Relaxed structures: C2/m CuAl(001) on Pm-3m Ca3PN(110)

4 cells of CuAl(001) on 3 of Ca3PN(110), with [010] along [1-11]; the film is strained by +0.1% and −3.6% in the plane and +1.9% along its normal. The learned potential PET-MAD placed the film on the substrate, for up to three pairs of terminations. DFT then relaxed up to 6 Å on each side of the interface, with the rest of the substrate held and the rest of the film rigid, and the same atoms of each slab alone.

The interface (60 Al, 63 Ca, 60 Cu, 21 N and 21 P atoms), relaxed in r2SCAN+rVV10:
225
Lattice="4.6974 6.6432 0 -9.3948 6.6432 0 0 0 53.76" pbc="T T F"
Ca -7.052 5.434 7.434
Ca -2.354 5.434 7.434
Ca 2.343 5.434 7.434
Ca -0.003 3.083 8.469
N -2.353 3.471 8.495
N 2.345 3.471 8.495
Ca -4.7 9.726 8.469
Ca -0.003 9.726 8.469
N -2.353 10.114 8.495
P -4.705 6.525 8.781
P -0.007 6.525 8.781
P -4.705 13.168 8.781
Ca -7.046 8.063 9.957
Ca -2.349 8.063 9.957
Ca 2.348 8.064 9.957
Ca -2.349 4.696 10.461
Ca 2.348 4.696 10.461
Ca -2.349 11.339 10.461
Ca 0 0.044 11.861
P -0.007 3.273 11.924
N -7.048 6.624 11.851
N -2.351 6.624 11.851
N 2.346 6.624 11.851
Ca -4.698 6.687 11.861
Ca 0 6.687 11.861
P -4.704 9.916 11.924
P -0.007 9.916 11.924
Ca -2.349 1.661 13.505
Ca -7.046 4.982 13.505
Ca -2.349 4.982 13.505
Ca 2.349 4.982 13.505
Ca -7.046 8.304 13.505
Ca -2.349 8.304 13.505
P 0 0 15.166
Ca -4.697 3.322 15.166
N -2.349 3.322 15.166
Ca 0 3.322 15.166
N 2.349 3.322 15.166
P -4.697 6.643 15.166
P 0 6.643 15.166
Ca -4.697 9.965 15.166
N -2.349 9.965 15.166
Ca -2.349 1.661 16.827
Ca -7.046 4.982 16.827
Ca -2.349 4.982 16.827
Ca 2.349 4.982 16.827
Ca -7.046 8.304 16.827
Ca -2.349 8.304 16.827
Ca 0 0 18.487
P -4.697 3.322 18.487
P 0 3.322 18.487
N -7.046 6.643 18.487
Ca -4.697 6.643 18.487
N -2.349 6.643 18.487
Ca 0 6.643 18.487
N 2.349 6.643 18.487
P -4.697 9.965 18.487
Ca -2.349 1.661 20.148
Ca -7.046 4.982 20.148
Ca -2.349 4.982 20.148
Ca 2.349 4.982 20.148
Ca -7.046 8.304 20.148
Ca -2.349 8.304 20.148
P 0 0 21.809
Ca -4.697 3.322 21.809
N -2.349 3.322 21.809
Ca 0 3.322 21.809
N 2.349 3.322 21.809
P -4.697 6.643 21.809
P 0 6.643 21.809
Ca -4.697 9.965 21.809
N -2.349 9.965 21.809
Ca -2.349 1.661 23.47
Ca -7.046 4.982 23.47
Ca -2.349 4.982 23.47
Ca 2.349 4.982 23.47
Ca -7.046 8.304 23.47
Ca -2.349 8.304 23.47
P -4.688 9.945 24.927
P -0.042 3.295 25.041
Ca 0.008 6.613 24.968
Ca -0.039 0.153 25.146
P -4.682 3.362 25.102
N 2.325 6.632 25.11
N -2.316 6.659 25.137
Ca -4.654 6.488 25.152
N -7.038 6.641 25.18
Ca 2.052 8.325 26.649
Ca -2.867 11.496 26.644
Ca -2.053 4.934 26.656
Ca -6.493 8.398 26.696
Ca -2.237 8.249 27.015
Ca 2.282 5.022 27.053
Ca 0.057 2.623 28.087
P 0.013 6.64 28.052
Ca -4.708 4 28.215
P 4.47 6.436 28.169
P -4.415 6.873 28.234
N -2.288 3.288 28.38
N -7.067 9.65 28.52
N -2.307 10.539 28.641
Ca -4.697 9.983 29.203
Ca -7.015 6.404 29.47
Ca -1.488 4.978 29.761
Ca 1.539 8.26 29.769
Cu 1.859 2.944 30.389
Cu 4.111 6.319 30.486
Cu -4.173 7.011 30.546
Cu -1.925 10.32 30.522
Cu -1.663 7.807 30.635
Cu 1.582 5.459 30.679
Cu -0.648 2.22 30.942
Cu -4.071 4.487 31.031
Al -8.442 7.659 32.049
Al -5.808 8.302 31.969
Al -6.179 11.044 32.029
Al -3.542 11.568 32.013
Al -0.001 6.623 32.137
Al -0.444 9.346 32.176
Al -2.312 3.297 32.264
Al 0.42 3.91 32.345
Al -2.782 6.158 32.288
Al -3.168 8.868 32.284
Al -5.613 5.56 32.407
Al 2.76 7.174 32.418
Cu -7.271 9.3 33.722
Cu -4.805 10.028 33.719
Cu -3.815 4.323 33.831
Cu -1.274 5.066 33.776
Cu -7.18 6.729 33.797
Cu 1.047 8.354 33.764
Cu -4.929 12.598 33.778
Cu -1.436 7.647 33.855
Al -5.458 8.014 35.045
Al -3.115 11.315 35.05
Al 0.382 1.383 35.051
Al -1.924 3.012 35.09
Cu 0.414 3.851 35.078
Al 2.74 4.689 35.055
Cu -5.489 5.531 35.107
Al 0.44 6.322 35.092
Al -3.162 6.37 35.139
Cu 2.759 7.173 35.087
Cu -3.14 8.85 35.097
Al -0.815 9.691 35.126
Cu -3.786 4.316 36.446
Cu -1.319 5.079 36.396
Cu -7.191 6.74 36.396
Cu -1.437 7.638 36.446
Cu 1.029 8.401 36.396
Cu -7.309 9.299 36.446
Cu -4.842 10.062 36.396
Cu -4.96 12.62 36.446
Al 0.455 3.831 37.747
Al -5.417 5.492 37.747
Al 2.803 7.153 37.747
Al -3.068 8.813 37.747
Al -2.311 3.282 37.949
Al 0.038 6.604 37.949
Al -5.834 8.265 37.949
Al -3.485 11.586 37.949
Al -2.728 6.053 38.156
Al -8.6 7.714 38.156
Al -0.38 9.375 38.156
Al -6.251 11.036 38.156
Cu -0.838 2.25 39.454
Cu -0.957 4.81 39.506
Cu 1.511 5.571 39.454
Cu -6.828 6.47 39.506
Cu -4.361 7.232 39.454
Cu 1.392 8.131 39.506
Cu -4.48 9.792 39.506
Cu -2.012 10.554 39.454
Al 0.88 3.517 40.791
Al -2.704 3.561 40.824
Al -4.991 5.178 40.791
Cu -2.675 6.031 40.808
Al 3.229 6.839 40.791
Al -0.356 6.883 40.824
Cu -8.547 7.692 40.808
Al -6.227 8.543 40.824
Al -2.643 8.499 40.791
Cu -0.327 9.352 40.808
Cu -6.199 11.013 40.808
Al -3.879 11.865 40.824
Cu -0.873 2.265 42.113
Cu -0.966 4.822 42.119
Cu 1.475 5.587 42.113
Cu -6.838 6.483 42.119
Cu -4.396 7.248 42.113
Cu 1.383 8.144 42.119
Cu -4.489 9.804 42.119
Cu -2.048 10.569 42.113
Al -2.619 5.99 43.399
Al -8.491 7.651 43.399
Al -0.271 9.312 43.399
Al -6.143 10.973 43.399
Al 0.508 3.779 43.627
Al -5.364 5.44 43.627
Al 2.856 7.101 43.627
Al -3.016 8.762 43.627
Al -2.257 3.243 43.87
Al 0.092 6.564 43.87
Al -5.78 8.225 43.87
Al -3.431 11.547 43.87
Cu -0.452 1.967 45.219
Cu 1.952 2.76 45.194
Cu -3.92 4.42 45.194
Cu 1.897 5.289 45.219
Cu 4.3 6.081 45.194
Cu -3.975 6.949 45.219
Cu -1.572 7.742 45.194
Cu -1.626 10.271 45.219
Al -2.114 5.635 46.306
Al -7.986 7.295 46.306
Al 0.234 8.956 46.306
Al -5.638 10.617 46.306
Cu -2.181 3.192 46.421
Al 0.121 4.053 46.419
Al -5.751 5.714 46.419
Cu 0.167 6.514 46.421
Al 2.47 7.375 46.419
Cu -5.704 8.175 46.421
Al -3.402 9.035 46.419
Cu -3.356 11.496 46.421

The strained slab of C2/m CuAl(001) alone (60 Al and 60 Cu atoms), relaxed in r2SCAN+rVV10:
120
Lattice="4.6974 6.6432 0 -9.3948 6.6432 0 0 0 28.8" pbc="T T F"
Cu -0.66 2.116 6.619
Cu 1.786 2.877 6.581
Cu -4.085 4.538 6.581
Cu 1.689 5.437 6.619
Cu 4.135 6.198 6.581
Cu -4.183 7.098 6.619
Cu -1.737 7.859 6.581
Cu -1.834 10.42 6.619
Al -2.325 3.293 7.83
Al -2.57 5.957 7.812
Al 0.023 6.615 7.83
Al -8.442 7.618 7.812
Al -5.848 8.275 7.83
Al -0.221 9.279 7.812
Al -6.093 10.94 7.812
Al -3.5 11.597 7.83
Al 0.322 3.913 8.146
Al -5.55 5.573 8.146
Al 2.671 7.234 8.146
Al -3.201 8.895 8.146
Cu -3.774 4.317 9.537
Cu -1.426 7.639 9.537
Cu -7.297 9.3 9.537
Cu -4.949 12.621 9.537
Cu -1.29 5.054 9.561
Cu -7.162 6.714 9.561
Cu 1.058 8.375 9.561
Cu -4.813 10.036 9.561
Al 0.385 1.375 10.843
Al -1.911 3.003 10.811
Al 2.733 4.697 10.843
Al 0.438 6.324 10.811
Al -3.139 6.357 10.843
Al -5.434 7.985 10.811
Al -0.79 9.679 10.843
Al -3.085 11.306 10.811
Cu 0.415 3.847 10.866
Cu -5.457 5.508 10.866
Cu 2.764 7.168 10.866
Cu -3.108 8.829 10.866
Cu -3.766 4.304 12.2
Cu -1.299 5.067 12.151
Cu -7.171 6.728 12.151
Cu -1.417 7.626 12.2
Cu 1.05 8.389 12.151
Cu -7.289 9.287 12.2
Cu -4.822 10.049 12.151
Cu -4.94 12.608 12.2
Al 0.475 3.819 13.502
Al -5.397 5.479 13.502
Al 2.824 7.14 13.502
Al -3.048 8.801 13.502
Al -2.29 3.27 13.704
Al 0.058 6.592 13.704
Al -5.813 8.252 13.704
Al -3.465 11.574 13.704
Al -2.708 6.041 13.911
Al -8.58 7.702 13.911
Al -0.359 9.363 13.911
Al -6.231 11.024 13.911
Cu -0.817 2.237 15.208
Cu 1.532 5.559 15.208
Cu -4.34 7.22 15.208
Cu -1.992 10.541 15.208
Cu -0.936 4.797 15.26
Cu -6.808 6.458 15.26
Cu 1.413 8.119 15.26
Cu -4.459 9.78 15.26
Al 0.901 3.505 16.546
Al -4.971 5.165 16.546
Al 3.249 6.826 16.546
Al -2.622 8.487 16.546
Al -2.684 3.549 16.578
Cu -2.655 6.019 16.562
Al -0.335 6.87 16.578
Cu -8.527 7.679 16.562
Al -6.207 8.531 16.578
Cu -0.306 9.34 16.562
Cu -6.178 11.001 16.562
Al -3.858 11.853 16.578
Cu -0.853 2.253 17.867
Cu -0.946 4.81 17.873
Cu 1.496 5.575 17.867
Cu -6.817 6.471 17.873
Cu -4.376 7.235 17.867
Cu 1.403 8.131 17.873
Cu -4.469 9.792 17.873
Cu -2.027 10.557 17.867
Al -2.599 5.978 19.153
Al -8.471 7.639 19.153
Al -0.25 9.3 19.153
Al -6.122 10.96 19.153
Al 0.528 3.767 19.381
Al -5.344 5.428 19.381
Al 2.877 7.089 19.381
Al -2.995 8.749 19.381
Al -2.236 3.231 19.624
Al 0.112 6.552 19.624
Al -5.759 8.213 19.624
Al -3.411 11.534 19.624
Cu -3.9 4.408 20.948
Cu -1.551 7.73 20.948
Cu -7.423 9.39 20.948
Cu -5.074 12.712 20.948
Cu -0.432 1.955 20.974
Cu 1.917 5.276 20.974
Cu -3.955 6.937 20.974
Cu -1.606 10.259 20.974
Al -2.094 5.622 22.06
Al -7.966 7.283 22.06
Al 0.255 8.944 22.06
Al -5.617 10.605 22.06
Cu -2.161 3.18 22.176
Al 0.142 4.041 22.174
Al -5.73 5.701 22.174
Cu 0.188 6.501 22.176
Al 2.49 7.362 22.174
Cu -5.684 8.162 22.176
Al -3.382 9.023 22.174
Cu -3.335 11.484 22.176

The interface (60 Al, 63 Ca, 60 Cu, 21 N and 21 P atoms), relaxed in r2SCAN+rVV10:
225
Lattice="4.6974 6.6432 0 -9.3948 6.6432 0 0 0 53.76" pbc="T T F"
Ca -7.052 5.434 7.367
Ca -2.354 5.434 7.367
Ca 2.343 5.434 7.367
Ca -0.003 3.083 8.402
N -2.353 3.471 8.428
N 2.345 3.471 8.428
Ca -4.7 9.726 8.402
Ca -0.003 9.726 8.402
N -2.353 10.114 8.428
P -4.705 6.525 8.713
P -0.007 6.525 8.713
P -4.705 13.168 8.713
Ca -7.046 8.063 9.89
Ca -2.349 8.063 9.89
Ca 2.348 8.064 9.89
Ca -2.349 4.696 10.394
Ca 2.348 4.696 10.394
Ca -2.349 11.339 10.394
Ca 0 0.044 11.794
N -7.048 6.624 11.783
N -2.351 6.624 11.783
N 2.346 6.624 11.783
Ca -4.698 6.687 11.794
Ca 0 6.687 11.794
P -0.007 3.273 11.856
P -4.704 9.916 11.856
P -0.007 9.916 11.856
Ca -2.349 1.661 13.438
Ca -7.046 4.982 13.438
Ca -2.349 4.982 13.438
Ca 2.349 4.982 13.438
Ca -7.046 8.304 13.438
Ca -2.349 8.304 13.438
P 0 0 15.098
Ca -4.697 3.322 15.098
N -2.349 3.322 15.098
Ca 0 3.322 15.098
N 2.349 3.322 15.098
P -4.697 6.643 15.098
P 0 6.643 15.098
Ca -4.697 9.965 15.098
N -2.349 9.965 15.098
Ca -2.349 1.661 16.759
Ca -7.046 4.982 16.759
Ca -2.349 4.982 16.759
Ca 2.349 4.982 16.759
Ca -7.046 8.304 16.759
Ca -2.349 8.304 16.759
Ca 0 0 18.42
P -4.697 3.322 18.42
P 0 3.322 18.42
N -7.046 6.643 18.42
Ca -4.697 6.643 18.42
N -2.349 6.643 18.42
Ca 0 6.643 18.42
N 2.349 6.643 18.42
P -4.697 9.965 18.42
Ca -2.349 1.661 20.081
Ca -7.046 4.982 20.081
Ca -2.349 4.982 20.081
Ca 2.349 4.982 20.081
Ca -7.046 8.304 20.081
Ca -2.349 8.304 20.081
P 0 0 21.741
Ca -4.697 3.322 21.741
N -2.349 3.322 21.741
Ca 0 3.322 21.741
N 2.349 3.322 21.741
P -4.697 6.643 21.741
P 0 6.643 21.741
Ca -4.697 9.965 21.741
N -2.349 9.965 21.741
Ca -2.349 1.661 23.402
Ca -7.046 4.982 23.402
Ca -2.349 4.982 23.402
Ca 2.349 4.982 23.402
Ca -7.046 8.304 23.402
Ca -2.349 8.304 23.402
P -0.008 9.954 24.888
Ca -4.695 13.274 24.896
P -0.002 3.373 25
N -7.058 6.629 25.044
N 2.363 6.66 25.047
P -4.731 9.918 24.983
Ca 0.037 6.485 25.104
Ca -4.739 6.818 25.099
N -2.355 6.646 25.161
Ca 2.657 4.911 26.533
Ca -7.365 8.368 26.535
Ca -2.881 4.838 26.601
Ca -1.8 8.409 26.676
Ca -2.239 1.584 26.956
Ca -2.454 11.673 26.988
P 4.693 6.644 27.869
Ca -0.02 3.986 28.179
Ca -4.666 9.309 28.16
P -5.067 6.465 28.306
P 0.326 6.86 28.254
N -7.039 9.963 28.261
N -2.331 3.95 28.624
N -2.372 9.579 28.57
Ca -4.686 3.328 29.178
Ca -2.358 6.394 29.392
Ca 3.049 5.111 29.564
Ca -7.721 8.152 29.557
Cu -1.835 3.647 30.496
Cu -2.798 9.529 30.45
Cu 0.602 6.945 30.6
Cu -5.269 6.246 30.656
Cu -2.906 11.991 30.82
Cu 2.949 7.826 30.867
Cu 0.531 4.51 31.047
Cu -5.176 8.669 31.022
Cu -1.14 8.268 32.035
Al 1.178 9.068 32.016
Al 0.016 2.414 32.091
Cu -3.511 4.923 32.053
Al -1.195 5.788 32.133
Al -3.44 7.414 32.13
Al -4.665 10.761 32.076
Al -1.134 10.758 32.05
Cu -4.672 13.221 32.111
Cu -7.017 9.91 32.168
Al 2.36 5.771 32.29
Al -7.029 7.415 32.262
Cu -1.792 3.701 33.334
Cu -5.179 6.134 33.427
Cu 0.542 7.054 33.406
Cu -2.84 9.47 33.388
Cu 3.036 7.804 33.506
Cu -5.304 8.721 33.541
Cu -2.961 12.004 33.469
Cu 0.666 4.44 33.556
Al -3.527 4.956 34.703
Al -1.204 8.283 34.71
Al 2.314 3.305 34.793
Al 4.678 6.63 34.754
Al 1.516 8.856 34.93
Al -0.825 5.518 34.959
Al -6.654 7.144 34.991
Al -4.31 10.498 34.96
Al -1.517 11.008 35.141
Al -0.394 2.723 35.159
Al 1.963 6.054 35.174
Al -3.866 7.683 35.158
Cu -2.152 3.97 36.523
Cu -2.257 6.55 36.471
Cu 0.196 7.291 36.523
Cu -8.129 8.211 36.471
Cu -5.676 8.952 36.523
Cu 0.092 9.872 36.471
Cu -5.78 11.533 36.471
Cu -3.327 12.274 36.523
Cu -0.428 2.756 37.825
Al 1.888 3.61 37.809
Al -0.398 5.227 37.842
Al -3.983 5.271 37.809
Cu 1.921 6.078 37.825
Al -6.27 6.888 37.842
Al 4.237 6.932 37.809
Cu -3.951 7.739 37.825
Al 1.95 8.549 37.842
Al -1.635 8.592 37.809
Al -3.921 10.21 37.842
Cu -1.602 11.06 37.825
Cu -2.228 6.527 39.128
Cu -8.1 8.188 39.128
Cu 0.121 9.849 39.128
Cu -5.751 11.51 39.128
Cu -2.125 3.948 39.177
Cu 0.224 7.269 39.177
Cu -5.648 8.93 39.177
Cu -3.299 12.252 39.177
Al -0.473 2.801 40.479
Al 1.876 6.123 40.479
Al -3.996 7.784 40.479
Al -1.647 11.105 40.479
Al 2.28 3.333 40.681
Al -3.592 4.994 40.681
Al 4.629 6.655 40.681
Al -1.243 8.315 40.681
Al -0.84 5.524 40.888
Al -6.712 7.185 40.888
Al 1.509 8.845 40.888
Al -4.363 10.506 40.888
Cu 0.914 1.808 42.194
Cu 0.819 4.372 42.184
Cu 3.263 5.129 42.194
Cu -5.053 6.033 42.184
Cu -2.609 6.79 42.194
Cu 3.167 7.694 42.184
Cu -2.705 9.354 42.184
Cu -0.26 10.111 42.194
Al -0.924 3.111 43.517
Al -3.204 4.72 43.539
Cu -0.893 5.577 43.478
Al 1.425 6.432 43.517
Cu -6.765 7.237 43.478
Al -0.855 8.042 43.539
Al -4.447 8.093 43.517
Cu 1.455 8.898 43.478
Al -6.727 9.703 43.539
Cu -4.416 10.559 43.478
Al -2.098 11.415 43.517
Al -4.378 13.024 43.539
Cu 0.833 4.359 44.833
Cu -5.039 6.02 44.833
Cu 3.181 7.681 44.833
Cu -2.69 9.341 44.833
Cu 0.913 1.809 44.856
Cu 3.261 5.131 44.856
Cu -2.61 6.791 44.856
Cu -0.262 10.113 44.856
Al -0.887 5.572 46.099
Al -6.759 7.233 46.099
Al 1.461 8.894 46.099
Al -4.41 10.555 46.099
Al -0.607 2.886 46.468
Al -3.529 4.947 46.468
Al 1.742 6.208 46.468
Al -4.13 7.869 46.468
Al -1.18 8.268 46.468
Al -7.052 9.929 46.468
Al -1.781 11.19 46.468
Al -4.703 13.251 46.468

The strained slab of C2/m CuAl(001) alone (60 Al and 60 Cu atoms), relaxed in r2SCAN+rVV10:
120
Lattice="4.6974 6.6432 0 -9.3948 6.6432 0 0 0 28.8" pbc="T T F"
Cu -1.699 3.66 6.576
Cu 0.583 4.538 6.6
Cu -5.289 6.199 6.6
Cu 0.65 6.982 6.576
Cu 2.932 7.86 6.6
Cu -5.222 8.643 6.576
Cu -2.94 9.521 6.6
Cu -2.873 11.964 6.576
Al 0.066 2.413 7.715
Al 2.415 5.734 7.715
Al -1.201 5.8 7.697
Al -3.457 7.395 7.715
Al -7.073 7.461 7.697
Al 1.148 9.122 7.697
Al -1.108 10.717 7.715
Al -4.724 10.782 7.697
Cu -3.499 4.934 7.896
Cu -1.15 8.255 7.896
Cu -7.022 9.916 7.896
Cu -4.673 13.238 7.896
Cu -1.792 3.727 9.162
Cu 0.669 4.478 9.187
Cu -5.203 6.138 9.187
Cu 0.557 7.048 9.162
Cu 3.018 7.799 9.187
Cu -5.315 8.709 9.162
Cu -2.854 9.46 9.187
Cu -2.966 12.031 9.162
Al 2.303 3.325 10.489
Al -3.569 4.986 10.489
Al 4.652 6.646 10.489
Al -1.22 8.307 10.489
Al -0.85 5.55 10.614
Al -6.722 7.211 10.614
Al 1.499 8.872 10.614
Al -4.373 10.533 10.614
Al -0.376 2.725 10.847
Al 1.973 6.047 10.847
Al -3.899 7.708 10.847
Al -1.55 11.03 10.847
Cu -2.166 3.985 12.221
Cu -2.271 6.566 12.169
Cu 0.183 7.307 12.221
Cu -8.142 8.226 12.169
Cu -5.689 8.967 12.221
Cu 0.078 9.887 12.169
Cu -5.794 11.548 12.169
Cu -3.341 12.289 12.221
Cu -0.442 2.772 13.523
Al 1.875 3.625 13.507
Al -0.412 5.243 13.539
Al -3.997 5.286 13.507
Cu 1.907 6.093 13.523
Al -6.284 6.903 13.539
Al 4.223 6.947 13.507
Cu -3.965 7.754 13.523
Al -1.648 8.608 13.507
Al 1.937 8.564 13.539
Al -3.935 10.225 13.539
Cu -1.616 11.076 13.523
Cu -2.242 6.543 14.826
Cu -8.114 8.204 14.826
Cu 0.107 9.864 14.826
Cu -5.765 11.525 14.826
Cu -2.139 3.963 14.875
Cu 0.21 7.285 14.875
Cu -5.662 8.945 14.875
Cu -3.313 12.267 14.875
Al -0.487 2.817 16.177
Al 1.862 6.138 16.177
Al -4.01 7.799 16.177
Al -1.661 11.121 16.177
Al 2.266 3.348 16.379
Al -3.605 5.009 16.379
Al 4.615 6.67 16.379
Al -1.257 8.331 16.379
Al -0.853 5.539 16.586
Al -6.725 7.2 16.586
Al 1.495 8.861 16.586
Al -4.377 10.522 16.586
Cu 0.901 1.823 17.892
Cu 0.805 4.387 17.882
Cu 3.249 5.144 17.892
Cu -5.067 6.048 17.882
Cu -2.623 6.805 17.892
Cu 3.153 7.709 17.882
Cu -2.718 9.37 17.882
Cu -0.274 10.127 17.892
Al -0.938 3.126 19.215
Al -3.217 4.736 19.237
Cu -0.907 5.592 19.176
Al 1.411 6.448 19.215
Cu -6.779 7.253 19.176
Al -4.461 8.109 19.215
Al -0.869 8.057 19.237
Cu 1.442 8.914 19.176
Al -6.741 9.718 19.237
Cu -4.43 10.574 19.176
Al -2.112 11.43 19.215
Al -4.392 13.04 19.237
Cu 0.819 4.374 20.531
Cu -5.053 6.035 20.531
Cu 3.168 7.696 20.531
Cu -2.704 9.357 20.531
Cu 0.899 1.824 20.554
Cu 3.248 5.146 20.554
Cu -2.624 6.807 20.554
Cu -0.275 10.128 20.554
Al -0.901 5.588 21.797
Al -6.773 7.248 21.797
Al 1.448 8.909 21.797
Al -4.424 10.57 21.797
Al -0.621 2.902 22.166
Al 2.329 3.302 22.166
Al -3.542 4.962 22.166
Al 1.728 6.223 22.166
Al 4.678 6.623 22.166
Al -4.144 7.884 22.166
Al -1.194 8.284 22.166
Al -1.795 11.206 22.166

The interface (60 Al, 63 Ca, 60 Cu, 21 N and 21 P atoms), relaxed in r2SCAN+rVV10:
225
Lattice="4.6974 6.6432 0 -9.3948 6.6432 0 0 0 53.76" pbc="T T F"
Ca -7.052 5.434 7.097
Ca -2.354 5.434 7.097
Ca 2.343 5.434 7.097
Ca -0.003 3.083 8.132
Ca -4.7 9.726 8.132
Ca -0.003 9.726 8.132
N -2.353 3.471 8.157
N 2.345 3.471 8.157
N -2.353 10.114 8.157
P -4.705 6.525 8.443
P -0.007 6.525 8.443
P -4.705 13.168 8.443
Ca -7.046 8.063 9.62
Ca -2.349 8.063 9.62
Ca 2.348 8.064 9.62
Ca -2.349 4.696 10.124
Ca 2.348 4.696 10.124
Ca -2.349 11.339 10.124
Ca 0 0.044 11.524
N -7.048 6.624 11.513
N -2.351 6.624 11.513
N 2.346 6.624 11.513
Ca -4.698 6.687 11.524
Ca 0 6.687 11.524
P -0.007 3.273 11.586
P -4.704 9.916 11.586
P -0.007 9.916 11.586
Ca -2.349 1.661 13.167
Ca -7.046 4.982 13.167
Ca -2.349 4.982 13.167
Ca 2.349 4.982 13.167
Ca -7.046 8.304 13.167
Ca -2.349 8.304 13.167
P 0 0 14.828
Ca -4.697 3.322 14.828
N -2.349 3.322 14.828
Ca 0 3.322 14.828
N 2.349 3.322 14.828
P -4.697 6.643 14.828
P 0 6.643 14.828
Ca -4.697 9.965 14.828
N -2.349 9.965 14.828
Ca -2.349 1.661 16.489
Ca -7.046 4.982 16.489
Ca -2.349 4.982 16.489
Ca 2.349 4.982 16.489
Ca -7.046 8.304 16.489
Ca -2.349 8.304 16.489
Ca 0 0 18.15
P -4.697 3.322 18.15
P 0 3.322 18.15
N -7.046 6.643 18.15
Ca -4.697 6.643 18.15
N -2.349 6.643 18.15
Ca 0 6.643 18.15
N 2.349 6.643 18.15
P -4.697 9.965 18.15
Ca -2.349 1.661 19.811
Ca -7.046 4.982 19.811
Ca -2.349 4.982 19.811
Ca 2.349 4.982 19.811
Ca -7.046 8.304 19.811
Ca -2.349 8.304 19.811
P 0 0 21.471
Ca -4.697 3.322 21.471
N -2.349 3.322 21.471
Ca 0 3.322 21.471
N 2.349 3.322 21.471
P -4.697 6.643 21.471
P 0 6.643 21.471
Ca -4.697 9.965 21.471
N -2.349 9.965 21.471
Ca -2.349 1.661 23.132
Ca -7.046 4.982 23.132
Ca -2.349 4.982 23.132
Ca 2.349 4.982 23.132
Ca -7.046 8.304 23.132
Ca -2.349 8.304 23.132
P -0.008 3.325 24.645
Ca -0.008 0.175 24.704
P -4.653 9.862 24.654
N -7.071 6.574 24.783
N 2.34 6.648 24.812
Ca 0.018 6.76 24.808
P 0.019 9.939 24.849
Ca -4.706 6.481 24.853
N -2.317 6.618 24.88
Ca 2.524 4.596 26.027
Ca -2.131 4.818 26.379
Ca -2.695 11.467 26.357
Ca -6.995 8.099 26.559
Ca -2.491 8.166 26.648
Ca 2.373 8.175 26.623
P -4.671 13.259 27.645
P -4.744 6.518 27.832
N 2.326 3.411 27.927
P -0.035 6.931 28.021
Ca -4.778 3.53 28.121
N -2.259 3.538 28.385
Ca 0.182 2.824 28.535
Ca -4.934 9.531 28.626
N -2.538 10.062 28.551
Ca 2.36 5.49 28.847
Ca -7.204 5.802 29.456
Ca -2.264 5.821 29.53
Al -2.546 2.804 30.038
Al -2.324 9.431 30.295
Al 0.372 7.381 30.428
Al 3.532 7.361 30.917
Cu -0.035 9.795 31.124
Al 1.259 4.047 31.298
Cu -5.804 11.496 31.269
Cu -8.26 8.235 31.379
Al -4.521 5.481 31.482
Al -6.013 9.111 31.546
Cu -0.779 2.978 31.896
Cu -3.875 7.769 31.912
Cu -1.36 7.86 32.004
Al -3.937 12.658 32.169
Cu -0.568 5.48 32.255
Cu 1.854 6.14 32.352
Cu -6.392 6.95 32.385
Cu 1.689 8.625 32.416
Cu -4.076 10.223 32.384
Cu -1.786 11.055 32.366
Al -2.387 6.345 33.639
Al -1.335 0.966 33.748
Al 0.09 9.855 33.688
Al -7.949 8.183 33.844
Al -2.584 9.071 33.841
Al -5.832 11.338 33.773
Al 0.78 4.315 33.938
Al -1.885 3.694 34.006
Al -5.096 5.953 34.071
Al 0.42 7.095 34.094
Al -5.259 8.67 34.191
Al -3.089 11.71 34.406
Cu -3.476 4.854 35.428
Cu -4.697 13.201 35.427
Cu -0.128 2.48 35.458
Cu 2.242 5.825 35.463
Cu -3.596 7.422 35.537
Cu -1.166 8.199 35.522
Cu -7.041 9.879 35.458
Cu -1.219 10.717 35.556
Cu -1.805 3.676 36.811
Al 0.515 4.528 36.828
Al -1.772 6.145 36.795
Al -5.357 6.189 36.828
Cu 0.544 6.998 36.811
Al -7.644 7.806 36.795
Al 2.863 7.85 36.828
Cu -5.328 8.659 36.811
Al -3.008 9.51 36.828
Al 0.576 9.466 36.795
Al -5.295 11.127 36.795
Cu -2.98 11.98 36.811
Cu -3.521 4.897 38.114
Cu -1.173 8.219 38.114
Cu -7.044 9.88 38.114
Cu -4.696 13.201 38.114
Cu -0.116 2.474 38.163
Cu 2.232 5.795 38.163
Cu -3.639 7.456 38.163
Cu -1.291 10.778 38.163
Al -1.748 3.649 39.465
Al 0.601 6.97 39.465
Al -5.271 8.631 39.465
Al -2.922 11.953 39.465
Al -2.164 6.422 39.667
Al -8.036 8.083 39.667
Al 0.185 9.743 39.667
Al -5.687 11.404 39.667
Al 0.941 4.211 39.874
Al -4.93 5.871 39.874
Al 3.29 7.532 39.874
Al -2.582 9.193 39.874
Cu -3.159 4.628 41.224
Cu -0.691 5.389 41.172
Cu -6.563 7.05 41.172
Cu -0.81 7.949 41.224
Cu 1.658 8.711 41.172
Cu -6.682 9.61 41.224
Cu -4.214 10.372 41.172
Cu -4.333 12.931 41.224
Al 0.959 1.722 42.534
Al -1.307 3.327 42.503
Cu 0.996 4.186 42.505
Al 3.307 5.043 42.534
Cu -4.876 5.847 42.505
Al 1.042 6.649 42.503
Al -2.565 6.704 42.534
Cu 3.344 7.508 42.505
Al -4.83 8.309 42.503
Cu -2.527 9.168 42.505
Al -0.216 10.025 42.534
Al -2.481 11.631 42.503
Cu -3.16 4.635 43.785
Cu -0.705 5.39 43.808
Cu -6.577 7.05 43.808
Cu -0.811 7.956 43.785
Cu 1.644 8.711 43.808
Cu -6.683 9.617 43.785
Cu -4.228 10.372 43.808
Cu -4.335 12.938 43.785
Al 1.081 4.124 45.174
Al -4.791 5.785 45.174
Al 3.43 7.445 45.174
Al -2.442 9.106 45.174
Al -1.844 3.703 45.486
Al -2.139 6.401 45.515
Al 0.505 7.025 45.486
Al -8.011 8.061 45.515
Al -5.367 8.685 45.486
Al 0.21 9.722 45.515
Al -5.662 11.383 45.515
Al -3.018 12.007 45.486
Cu -0.26 2.582 46.728
Cu -0.382 5.159 46.749
Cu 2.089 5.904 46.728
Cu -6.254 6.82 46.749
Cu -3.783 7.565 46.728
Cu 1.967 8.481 46.749
Cu -3.905 10.141 46.749
Cu -1.434 10.886 46.728
